Relaxed surfaces of Ba4Ag3Si20 (Pm-3n)

Miller indices refer to the conventional cell with roughly a = 10.5 Å. A slab's termination, or an adsorbate's site, needn't be the most stable one. Unless it was free, the lattice is the bulk crystal's, which may come from another functional.

A (111) slab (12 Ag, 16 Ba and 80 Si atoms), relaxed in r2SCAN with the first 45 atoms held:
108
Lattice="14.8594 0 0 7.4297 12.8686 0 0 0 28.547" pbc="T T F"
Si 2.727 1.575 12.354
Si 12.132 1.575 12.354
Si 14.004 3.086 12.374
Si 7.43 9.719 12.354
Si 20.045 10.585 12.374
Si 10.53 12.067 12.374
Ag 13.002 5.362 12.757
Ba 16.717 5.362 12.757
Ba 11.145 8.579 12.757
Ag 18.574 8.579 12.757
Ag 13.002 11.796 12.757
Ba 16.717 11.796 12.757
Si 6.574 1.204 13.139
Si 10.53 5.091 13.139
Si 5.185 6.573 13.139
Si 4.702 2.715 13.16
Si 10.157 2.715 13.16
Si 7.43 7.439 13.16
Si 15.715 2.098 13.772
Si 8.819 11.079 13.772
Si 20.045 12.561 13.772
Si 14.859 8.579 13.966
Ba 7.43 4.29 14.274
Si 0 0 14.581
Si 14.004 6.481 14.775
Si 17.104 8.887 14.775
Si 13.47 10.369 14.775
Si 7.43 1.14 15.387
Si 9.674 2.006 15.408
Si 4.33 3.488 15.408
Si 4.702 5.864 15.387
Si 10.157 5.864 15.387
Si 8.285 7.375 15.408
Ba 3.715 0 15.79
Ag 11.145 0 15.79
Ag 1.857 3.217 15.79
Ba 13.002 3.217 15.79
Ba 5.572 9.651 15.79
Ag 9.287 9.651 15.79
Si 15.715 5.493 16.173
Si 12.132 7.004 16.193
Si 17.587 7.004 16.193
Si 11.759 9.381 16.173
Si 17.104 10.863 16.173
Si 14.859 11.728 16.193
Ba 14.859 8.579 8.074
Si 0 0 8.256
Si 2.284 0.29 8.641
Si 13.466 1.833 8.641
Si 6.538 10.745 8.641
Si 17.155 6.359 9.335
Si 11.789 7.701 9.335
Si 15.634 11.677 9.335
Si 15.084 5.457 9.639
Si 12.043 9.946 9.639
Si 17.451 10.335 9.639
Ba 5.459 0.924 9.92
Ag 9.262 0.979 9.889
Ba 11.329 4.266 9.92
Ag 3.647 4.358 9.889
Ag 9.38 7.531 9.889
Ba 5.501 7.679 9.92
Si 11.763 0.866 10.038
Si 2.298 2.248 10.038
Si 8.227 9.754 10.038
Si 14.903 3.107 10.08
Si 10.099 11.278 10.08
Si 19.577 11.352 10.08
Si 13.506 6.845 10.727
Si 17.038 8.274 10.727
Si 14.034 10.618 10.727
Si 7.43 4.29 10.901
Ba 0 0 11.307
Si 14.859 8.579 11.59
Si 8.245 2.242 11.769
Si 5.249 4.607 11.769
Si 8.795 6.019 11.769
Si 6.062 2.563 16.777
Si 9.609 3.968 16.777
Si 6.619 6.337 16.777
Si 0 0 16.985
Ba 14.859 8.579 17.243
Si 7.43 4.29 17.63
Si 12.69 0.324 17.83
Si 1.365 1.717 17.83
Si 8.234 10.828 17.83
Si 14.801 5.472 18.448
Si 17.579 10.082 18.448
Si 12.198 10.183 18.448
Si 12.546 6.339 18.506
Si 17.955 7.696 18.506
Si 14.076 11.702 18.506
Ba 9.439 0.864 18.69
Ag 5.482 1.049 18.667
Ag 11.21 4.223 18.667
Ba 3.459 4.262 18.69
Ag 5.597 7.597 18.667
Ba 9.391 7.742 18.69
Si 14.646 3.13 18.855
Si 19.685 11.118 18.855
Si 10.247 11.489 18.855
Si 3.07 0.843 19.192
Si 12.595 2.237 19.192
Si 6.625 9.789 19.192
Si 16.238 6.743 19.891
Si 12.581 8.303 19.891
Si 15.76 10.691 19.891
Si 14.859 8.579 20.294

A (110) slab (12 Ag, 16 Ba and 80 Si atoms), relaxed in r2SCAN:
108
Lattice="10.5072 0 0 0 14.8594 0 0 0 30.6594" pbc="T T F"
Ag 2.627 11.145 8.215
Ba 2.627 3.715 8.372
Si 5.268 1.431 8.49
Si 10.493 5.998 8.49
Si 3.44 0.011 8.932
Si 1.813 7.419 8.932
Si 8.772 7.442 9.111
Si 6.988 14.847 9.111
Si 1.069 9.635 9.284
Si 9.174 9.709 9.318
Si 6.586 12.58 9.318
Si 4.184 12.654 9.284
Ba 5.377 9.371 9.937
Ba 10.384 12.918 9.937
Ag 0.004 1.801 10.044
Ag 5.25 5.629 10.044
Si 5.298 3.137 10.195
Si 10.462 4.293 10.195
Si 2.165 0.821 10.738
Si 3.089 6.608 10.738
Si 8.369 0.828 10.803
Si 7.391 6.602 10.803
Si 1.911 10.167 11.518
Si 3.342 12.122 11.518
Si 3.353 2.744 11.624
Si 7.177 2.741 11.625
Si 1.9 4.685 11.624
Si 8.584 4.688 11.625
Si 8.565 10.147 11.595
Si 7.196 12.142 11.595
Ba 0.038 7.433 11.658
Ba 5.216 14.857 11.658
Si 3.173 8.333 12.441
Si 2.081 13.956 12.441
Si 7.338 8.297 12.518
Si 8.423 13.992 12.518
Si 0.01 10.532 12.951
Si 5.243 11.757 12.951
Ba 0.056 1.839 13.538
Ba 5.197 5.59 13.538
Ag 5.246 9.304 13.487
Ag 0.007 12.985 13.487
Si 4.025 2.234 13.87
Si 6.447 2.231 13.855
Si 1.229 5.195 13.87
Si 9.314 5.199 13.855
Si 1.954 7.456 14.324
Si 3.3 14.833 14.324
Si 8.603 7.444 14.364
Si 7.158 14.845 14.364
Si 0.022 8.849 14.697
Si 5.232 13.44 14.697
Ag 7.88 3.715 15.306
Ba 7.88 11.145 15.306
Ag 2.627 3.715 15.354
Ba 2.627 11.145 15.354
Si 5.275 8.849 15.962
Si 10.485 13.44 15.962
Si 3.349 7.444 16.296
Si 7.207 7.456 16.336
Si 1.904 14.845 16.296
Si 8.553 14.833 16.336
Si 1.193 2.231 16.804
Si 9.278 2.234 16.789
Si 4.061 5.199 16.804
Si 6.483 5.195 16.789
Ba 5.31 1.839 17.121
Ba 10.451 5.59 17.121
Ag 10.5 9.304 17.173
Ag 5.261 12.985 17.173
Si 5.264 10.532 17.708
Si 10.497 11.757 17.708
Si 2.084 8.297 18.142
Si 3.169 13.992 18.142
Si 8.426 8.333 18.218
Si 7.334 13.956 18.218
Si 1.923 2.741 19.034
Si 8.607 2.744 19.035
Si 3.33 4.688 19.034
Si 7.154 4.685 19.035
Ba 5.292 7.433 19.001
Ba 10.469 14.857 19.001
Si 3.311 10.147 19.064
Si 7.165 10.167 19.141
Si 1.942 12.142 19.064
Si 8.596 12.122 19.141
Si 3.116 0.828 19.857
Si 7.418 0.821 19.922
Si 2.138 6.602 19.857
Si 8.343 6.608 19.922
Si 0.045 3.137 20.464
Si 5.209 4.293 20.464
Ag 5.257 1.801 20.615
Ag 10.503 5.629 20.615
Ba 0.123 9.371 20.723
Ba 5.131 12.918 20.723
Si 3.921 9.709 21.341
Si 1.333 12.58 21.341
Si 6.323 9.635 21.376
Si 9.438 12.654 21.376
Si 3.519 7.442 21.548
Si 1.735 14.847 21.548
Si 8.694 0.011 21.727
Si 7.067 7.419 21.727
Si 0.014 1.431 22.169
Si 5.239 5.998 22.169
Ba 7.88 3.715 22.287
Ag 7.88 11.145 22.444

A (211) slab (18 Ag, 24 Ba and 120 Si atoms), relaxed in r2SCAN with the first 54 atoms held:
162
Lattice="14.8594 0 0 0 18.1989 0 0 0 28.1746" pbc="T T F"
Si 11.759 4.932 12.19
Si 3.1 14.032 12.19
Si 7.43 1.113 12.528
Ba 5.572 4.55 12.46
Ag 9.287 4.55 12.46
Si 7.43 10.213 12.528
Ag 5.572 13.649 12.46
Ba 9.287 13.649 12.46
Si 6.574 7.965 12.591
Si 8.285 17.065 12.591
Si 2.727 7.18 12.962
Si 12.132 7.18 12.962
Si 2.727 16.279 12.962
Si 12.132 16.279 12.962
Si 13.47 3.535 13.178
Si 1.389 12.635 13.178
Si 5.185 1.134 13.393
Si 9.674 10.233 13.393
Si 0.856 8.598 13.485
Si 14.004 17.697 13.485
Si 8.285 6.568 13.579
Si 6.574 15.668 13.579
Si 2.245 4.932 13.672
Si 12.615 14.032 13.672
Si 8.819 2.531 13.887
Si 6.041 11.631 13.887
Si 4.702 7.986 14.103
Si 10.157 7.986 14.103
Si 4.702 17.085 14.103
Si 10.157 17.085 14.103
Si 0 4.953 14.537
Si 14.004 7.2 14.473
Si 0 14.052 14.537
Si 0.856 16.3 14.473
Ba 1.857 1.517 14.605
Ag 13.002 1.517 14.605
Ag 1.857 10.616 14.605
Ba 13.002 10.616 14.605
Si 10.53 1.134 14.875
Si 4.33 10.233 14.875
Si 5.185 2.531 15.369
Si 9.674 11.631 15.369
Ba 7.43 0 15.677
Si 7.43 3.34 15.677
Ag 3.715 4.55 15.677
Ba 11.145 4.55 15.677
Si 7.43 5.759 15.677
Ba 7.43 9.099 15.677
Si 7.43 12.44 15.677
Ba 3.715 13.649 15.677
Ag 11.145 13.649 15.677
Si 7.43 14.859 15.677
Si 5.185 6.568 15.985
Si 9.674 15.668 15.985
Si 10.479 1.951 7.917
Si 4.38 11.05 7.917
Si 0.829 4.89 8.226
Si 14.03 13.989 8.226
Ag 12.87 1.479 8.309
Ag 1.99 10.578 8.309
Ba 1.867 1.613 8.546
Si 14.81 7.007 8.519
Ba 12.992 10.713 8.546
Si 0.049 16.106 8.519
Si 8.936 0.776 9.121
Si 10.136 3.887 9.051
Si 4.804 4.089 9.15
Si 12.543 7.26 9.063
Si 5.923 9.875 9.121
Si 4.723 12.986 9.051
Si 10.056 13.188 9.15
Si 2.316 16.36 9.063
Si 13.958 3.541 9.207
Si 0.902 12.641 9.207
Si 6.496 5.628 9.273
Si 8.364 14.727 9.273
Si 5.151 1.882 9.568
Si 1.387 8.52 9.557
Si 9.708 10.982 9.568
Si 13.472 17.62 9.557
Si 2.673 4.961 9.769
Si 12.114 4.996 9.796
Si 2.745 14.095 9.796
Si 12.186 14.061 9.769
Si 8.129 4.259 10.196
Ag 5.618 7.71 10.216
Si 6.731 13.358 10.196
Ag 9.242 16.809 10.216
Si 7.368 2.039 10.305
Ba 9.249 7.64 10.266
Si 7.491 11.139 10.305
Ba 5.61 16.739 10.266
Si 3.162 7.192 10.547
Si 11.697 16.292 10.547
Si 12.656 8.58 11.097
Si 2.203 17.679 11.097
Si 14.783 2.722 11.343
Si 0.076 11.822 11.343
Si 14.81 0.286 11.359
Ba 14.849 6.021 11.44
Si 0.049 9.385 11.359
Ba 0.011 15.12 11.44
Ba 11.304 1.405 11.542
Ag 3.612 1.51 11.534
Ba 3.555 10.505 11.542
Ag 11.248 10.609 11.534
Si 2.16 3.551 11.675
Si 12.699 12.65 11.675
Si 10.568 7.949 16.438
Si 4.292 17.049 16.438
Ba 1.896 7.535 16.693
Ag 13.054 7.598 16.727
Ba 12.964 16.634 16.693
Ag 1.805 16.698 16.727
Si 0.02 4.096 16.783
Si 14.84 13.195 16.783
Si 13.969 1.926 16.903
Si 0.89 11.025 16.903
Si 4.658 1.08 17.233
Si 10.201 10.179 17.233
Si 10.132 1.194 17.269
Si 4.727 10.293 17.269
Si 8.809 6.647 17.436
Si 6.051 15.746 17.436
Si 2.228 4.01 17.721
Si 12.631 13.11 17.721
Si 8.24 2.568 17.845
Si 6.619 11.667 17.845
Si 0.797 0.54 17.861
Si 5.252 8.014 17.937
Si 14.063 9.64 17.861
Si 9.607 17.113 17.937
Si 13.533 5.485 18.159
Si 1.326 14.585 18.159
Si 12.1 2.058 18.395
Si 2.759 11.157 18.395
Si 2.725 1.795 18.453
Si 12.135 10.894 18.453
Ba 5.466 4.407 18.689
Ag 9.431 4.603 18.717
Si 7.481 8.088 18.723
Ba 9.393 13.506 18.689
Ag 5.429 13.702 18.717
Si 7.378 17.187 18.723
Si 6.5 1.172 18.814
Si 8.359 10.272 18.814
Si 11.829 4.282 19.265
Si 3.03 13.381 19.265
Si 2.298 5.37 19.637
Si 0.269 6.427 19.636
Ba 11.344 7.672 19.616
Si 0.539 8.73 19.582
Si 12.561 14.47 19.637
Si 14.591 15.526 19.636
Ba 3.515 16.772 19.616
Si 14.32 17.83 19.582
Ag 3.726 7.392 19.763
Ag 11.134 16.492 19.763
Si 12.28 0.469 20.179
Ba 0 2.96 20.178
Si 2.579 9.568 20.179
Ba 0 12.059 20.178

A (221) slab (18 Ag, 24 Ba and 120 Si atoms), relaxed in r2SCAN with the first 79 atoms held:
162
Lattice="14.8594 0 0 7.4297 22.2891 0 0 0 29.2333" pbc="T T F"
Si 17.104 11.99 12.097
Si 4.702 5.611 12.223
Si 10.157 5.611 12.223
Si 13.47 18.779 12.286
Si 3.1 2.014 12.424
Si 6.574 4.152 12.614
Si 14.859 20.722 12.577
Si 14.859 15.11 12.688
Si 12.615 0.588 12.827
Si 14.004 9.675 12.752
Ag 5.572 1.857 12.865
Ba 9.287 1.857 12.865
Ba 7.43 7.43 12.865
Ba 5.572 13.002 12.865
Ag 9.287 13.002 12.865
Si 17.104 14.272 12.904
Si 15.715 5.184 12.979
Si 7.43 22.038 13.043
Si 8.285 10.708 13.117
Si 7.43 16.427 13.154
Si 11.759 12.846 13.307
Si 8.819 18.369 13.445
Si 4.702 9.248 13.508
Si 10.157 9.248 13.508
Si 12.615 2.869 13.634
Ba 11.145 21.051 13.741
Ag 18.574 21.051 13.741
Si 20.045 16.943 13.848
Si 1.389 1.443 14.037
Si 12.132 10.565 13.974
Si 17.587 10.565 13.974
Si 4.33 6.967 14.175
Si 14.859 3.386 14.329
Si 15.715 9.105 14.365
Si 7.43 20.063 14.439
Si 8.285 14.628 14.503
Si 9.674 5.541 14.578
Ba 13.002 6.811 14.617
Ag 16.717 6.811 14.617
Ba 14.859 12.383 14.617
Ag 13.002 17.955 14.617
Ba 16.717 17.955 14.617
Si 6.574 10.137 14.73
Si 20.045 19.225 14.655
Si 7.43 4.702 14.794
Si 14.004 15.661 14.868
Si 14.859 21.38 14.905
Si 10.53 17.799 15.058
Si 6.041 1.033 15.196
Si 12.132 14.201 15.26
Si 17.587 14.201 15.26
Si 9.674 7.822 15.385
Ba 3.715 3.715 15.492
Ag 11.145 3.715 15.492
Si 17.104 21.896 15.6
Si 10.157 15.518 15.725
Si 19.562 15.518 15.725
Si 6.041 6.396 15.788
Si 17.96 11.92 15.926
Si 7.43 8.339 16.08
Si 6.574 14.058 16.116
Si 7.43 2.727 16.19
Si 12.615 10.494 16.329
Si 14.004 19.582 16.254
Ag 1.857 0.619 16.368
Ba 13.002 0.619 16.368
Si 9.674 1.889 16.406
Ag 5.572 11.764 16.368
Ba 9.287 11.764 16.368
Ba 7.43 17.336 16.368
Si 14.859 9.655 16.545
Si 15.715 15.09 16.481
Si 8.285 20.614 16.619
Si 14.859 4.044 16.656
Si 4.33 0.463 16.81
Si 16.248 5.987 16.947
Si 10.157 19.154 17.011
Si 19.562 19.154 17.011
Si 12.615 12.775 17.136
Si 14.911 1.594 8.241
Si 13.452 3.382 8.173
Si 2.365 1.951 8.451
Ag 3.675 6.087 8.879
Ba 14.848 19.766 9.222
Si 21.4 21.995 9.208
Si 2.223 4.193 9.336
Si 14.842 4.815 9.274
Ag 9.192 3.062 9.531
Si 8.198 0.806 9.591
Ba 5.481 2.97 9.584
Si 11.68 2.956 9.702
Si 7.409 6.598 9.718
Si 8.793 8.44 10.049
Si 17.436 21.883 10.27
Si 2.681 0.612 10.428
Si 12.119 0.692 10.406
Si 5.226 7.173 10.397
Si 12.041 21.492 10.39
Si 11.799 19.245 10.669
Si 8.227 21.432 10.809
Si 8.227 4.81 11.004
Si 17.137 17.981 11.02
Si 7.4 9.966 11.077
Si 6.599 0.165 11.224
Ba 14.854 2.388 11.226
Si 5.113 9.458 11.162
Ag 9.392 19.257 11.214
Ba 20.321 19.428 11.236
Si 14.046 5.646 11.296
Ag 13.049 7.909 11.321
Ba 16.77 8.112 11.307
Si 10.57 7.908 11.528
Si 14.866 11.554 11.583
Si 15.071 17.203 11.581
Si 2.711 4.282 11.724
Si 12.107 4.27 11.703
Si 13.445 13.429 11.674
Si 17.036 20.193 11.86
Ag 18.464 16.215 12.105
Ba 11.301 16.097 12.168
Ba 3.525 8.574 17.089
Ag 11.261 8.555 17.142
Si 12.69 4.596 17.365
Si 12.147 20.479 17.507
Si 17.597 20.51 17.515
Si 14.661 7.56 17.637
Si 16.257 11.351 17.583
Si 19.193 16.859 17.687
Si 14.84 13.303 17.849
Ba 12.921 16.545 17.945
Ag 16.695 16.871 17.912
Si 15.679 19.121 17.947
Ba 7.424 0.085 18.027
Si 0.834 2.323 18.004
Ba 9.448 5.421 17.992
Ag 5.458 5.508 18.02
Si 9.739 15.317 18.081
Si 12.616 6.794 18.206
Si 7.466 14.759 18.162
Si 21.487 19.94 18.242
Si 6.655 3.346 18.424
Si 3.047 5.506 18.564
Ba 18.316 13.77 18.598
Si 10.193 1.816 18.805
Si 4.752 1.896 18.792
Si 2.817 3.281 18.827
Si 9.589 17.597 18.849
Si 12.294 2.911 18.941
Si 6.029 16.239 19.3
Si 18.02 21.857 19.514
Si 14.087 1.731 19.622
Si 7.412 18.179 19.647
Ag 20.541 21.765 19.659
Ba 9.376 21.926 19.655
Si 12.631 20.572 19.903
Si 8.343 2.767 20.013
Si 14.863 19.915 19.98
Ag 11.158 18.691 20.334
Ba 18.822 18.825 20.347
Si 5.124 0.538 20.757
Si 7.424 0.885 21.006
Si 16.299 21.332 21.115
